Relaxed structures from a DFT study of these cases:
- Nb in place of one Co atom 0.7 Å below the Si-terminated CoSi2(111) surface
- Nb in place of one Co atom 3.8 Å below the Si-terminated CoSi2(111) surface

They can include metastable forms, forms that only their symmetry keeps from distorting, and reference structures, such as a clean host or a free molecule. Many lattices were held, and may come from another functional. Learned potentials proposed many of the starting structures, and made any amorphous part.

A slab (15 Co, 1 Nb and 32 Si atoms), relaxed in rev-vdW-DF2 with the first 12 atoms held:
48
Lattice="7.5604 0 0 -3.7802 6.5475 0 0 0 24.3" pbc="T T F"
Si 0 2.183 5.5
Si 3.78 2.183 5.5
Si -1.89 5.456 5.5
Si 1.89 5.456 5.5
Co 1.89 1.091 6.272
Co 5.67 1.091 6.272
Co 0 4.365 6.272
Co 3.78 4.365 6.272
Si 0 0 7.043
Si 3.78 0 7.043
Si -1.89 3.274 7.043
Si 1.89 3.274 7.043
Si 1.9 1.087 8.559
Si 5.67 1.091 8.558
Si -0.009 4.359 8.559
Si 3.779 4.376 8.559
Co 0.008 0.018 9.367
Co 1.89 3.274 9.373
Co 5.651 3.272 9.367
Co 0.011 6.531 9.367
Si -0.011 2.197 10.13
Si 3.773 2.166 10.13
Si -1.89 5.456 10.143
Si 1.908 5.458 10.13
Si 0.012 0.064 11.661
Si 1.89 3.273 11.684
Si 5.608 3.253 11.662
Si 0.049 6.505 11.661
Co 3.722 2.096 12.464
Co -0.046 2.276 12.464
Co 1.994 5.448 12.464
Co -1.891 5.456 12.468
Si 1.766 1.082 13.21
Si 3.85 4.262 13.21
Si 0.053 4.477 13.209
Si 5.67 1.091 13.303
Si 3.531 1.927 14.732
Si -0.098 2.526 14.732
Si 2.235 5.369 14.732
Si -1.891 5.457 14.768
Co 1.407 1.075 15.537
Co 4.035 3.956 15.537
Co 0.226 4.791 15.536
Nb 5.669 1.091 15.969
Si 1.889 3.274 16.169
Si 3.286 0.195 16.465
Si -1.476 3.603 16.465
Si 3.857 6.023 16.465

A slab (15 Co, 1 Nb and 32 Si atoms), relaxed in rev-vdW-DF2 with the first 12 atoms held:
48
Lattice="7.5604 0 0 -3.7802 6.5475 0 0 0 24.3" pbc="T T F"
Si 0 2.183 5.5
Si 3.78 2.183 5.5
Si -1.89 5.456 5.5
Si 1.89 5.456 5.5
Co 1.89 1.091 6.272
Co 5.67 1.091 6.272
Co 0 4.365 6.272
Co 3.78 4.365 6.272
Si 0 0 7.043
Si 3.78 0 7.043
Si -1.89 3.274 7.043
Si 1.89 3.274 7.043
Si 1.897 1.086 8.559
Si 5.659 1.088 8.557
Si 0.005 4.374 8.567
Si 3.788 4.36 8.553
Co 3.779 6.531 9.345
Co 3.774 0.011 9.391
Co 1.917 3.27 9.378
Co 5.665 3.275 9.358
Si -0.001 2.173 10.048
Si 1.892 5.46 10.135
Si 3.803 2.184 10.198
Si -1.897 5.454 10.158
Si 3.762 0.028 11.695
Si -1.878 3.274 11.665
Si 1.976 3.292 11.684
Si 3.752 6.539 11.655
Co 0.075 2.199 12.318
Co -1.933 5.458 12.491
Co 1.855 5.471 12.457
Co 3.85 2.202 12.586
Si 1.946 1.091 13.223
Si -0.031 4.358 13.166
Si 5.746 1.097 13.305
Si 3.728 4.395 13.31
Si 0.132 2.21 14.526
Si 1.661 5.411 14.743
Si -1.984 5.457 14.77
Si 3.796 2.222 14.93
Co -0.205 4.198 15.505
Co 1.824 1.095 15.576
Co 3.572 4.584 15.656
Nb 6.081 1.039 16.006
Si 1.805 3.294 16.201
Si -0.089 6.439 16.284
Si 5.386 3.509 16.473
Si -3.194 6.283 16.886

A slab (15 Co, 1 Nb and 32 Si atoms), relaxed in rev-vdW-DF2 with the first 12 atoms held:
48
Lattice="7.5604 0 0 -3.7802 6.5475 0 0 0 24.3" pbc="T T F"
Si 0 2.183 5.5
Si 3.78 2.183 5.5
Si -1.89 5.456 5.5
Si 1.89 5.456 5.5
Co 1.89 1.091 6.272
Co 5.67 1.091 6.272
Co 0 4.365 6.272
Co 3.78 4.365 6.272
Si 0 0 7.043
Si 3.78 0 7.043
Si -1.89 3.274 7.043
Si 1.89 3.274 7.043
Si 5.713 1.074 8.541
Si 3.744 4.336 8.541
Si -0.007 4.411 8.541
Si 1.89 1.091 8.578
Co -1.89 3.274 9.333
Co 3.842 0.047 9.402
Co 1.819 3.304 9.402
Co 3.789 6.47 9.402
Si -0.035 2.121 10.126
Si 3.745 2.244 10.126
Si -1.82 5.457 10.126
Si 1.89 5.456 10.295
Si -1.89 3.274 11.596
Si 3.866 0.183 11.682
Si 1.688 3.257 11.682
Si -3.665 6.382 11.682
Co -0.133 1.946 12.453
Co 3.641 2.416 12.453
Co -1.619 5.46 12.453
Si 1.89 1.091 13.222
Si 5.444 1.368 13.28
Si -0.127 4.031 13.279
Si 4.133 4.422 13.279
Nb 1.89 5.457 13.305
Si -0.033 2.098 14.803
Si 3.722 2.253 14.803
Si -1.801 5.471 14.803
Co 1.89 1.092 15.571
Co 5.603 1.097 15.556
Co 0.028 4.305 15.555
Co 3.818 4.421 15.556
Si 1.89 5.457 15.901
Si -1.891 3.275 16.209
Si 3.667 0.048 16.256
Si 0.096 0.075 16.256
Si 1.905 3.153 16.256

A slab (15 Co, 1 Nb and 32 Si atoms), relaxed in rev-vdW-DF2 with the first 12 atoms held:
48
Lattice="7.5604 0 0 -3.7802 6.5475 0 0 0 24.3" pbc="T T F"
Si 0 2.183 5.5
Si 3.78 2.183 5.5
Si -1.89 5.456 5.5
Si 1.89 5.456 5.5
Co 1.89 1.091 6.272
Co 5.67 1.091 6.272
Co 0 4.365 6.272
Co 3.78 4.365 6.272
Si 0 0 7.043
Si 3.78 0 7.043
Si -1.89 3.274 7.043
Si 1.89 3.274 7.043
Si 1.9 1.086 8.56
Si 5.614 1.068 8.554
Si 0.041 4.336 8.552
Si 3.796 4.416 8.551
Co -0.033 0.079 9.357
Co -1.886 3.267 9.366
Co 1.981 3.269 9.38
Co -0.047 6.469 9.413
Si 0.048 2.265 10.108
Si 3.836 2.104 10.162
Si -2.002 5.446 10.16
Si 1.917 5.454 10.201
Si -0.042 0.263 11.622
Si 5.644 3.279 11.644
Si 2.221 3.251 11.67
Si -0.255 6.413 11.671
Co 0.246 2.491 12.445
Co -2.325 5.417 12.541
Co 3.954 1.934 12.551
Nb 1.876 5.509 12.912
Si -0.396 4.47 13.205
Si 1.94 1.037 13.286
Si 6.013 1.409 13.257
Si 3.832 4.016 13.628
Si 0.281 2.062 14.831
Si 4.003 1.938 14.93
Si -1.852 5.269 14.94
Co 5.997 0.84 15.441
Co 0.221 4.244 15.376
Si 2.268 5.141 15.364
Co 2.063 0.893 15.633
Co 4.071 4.035 16.015
Si 0.211 6.373 16.185
Si -1.534 3.011 16.308
Si 2.061 2.992 16.443
Si -3.511 6.367 16.478
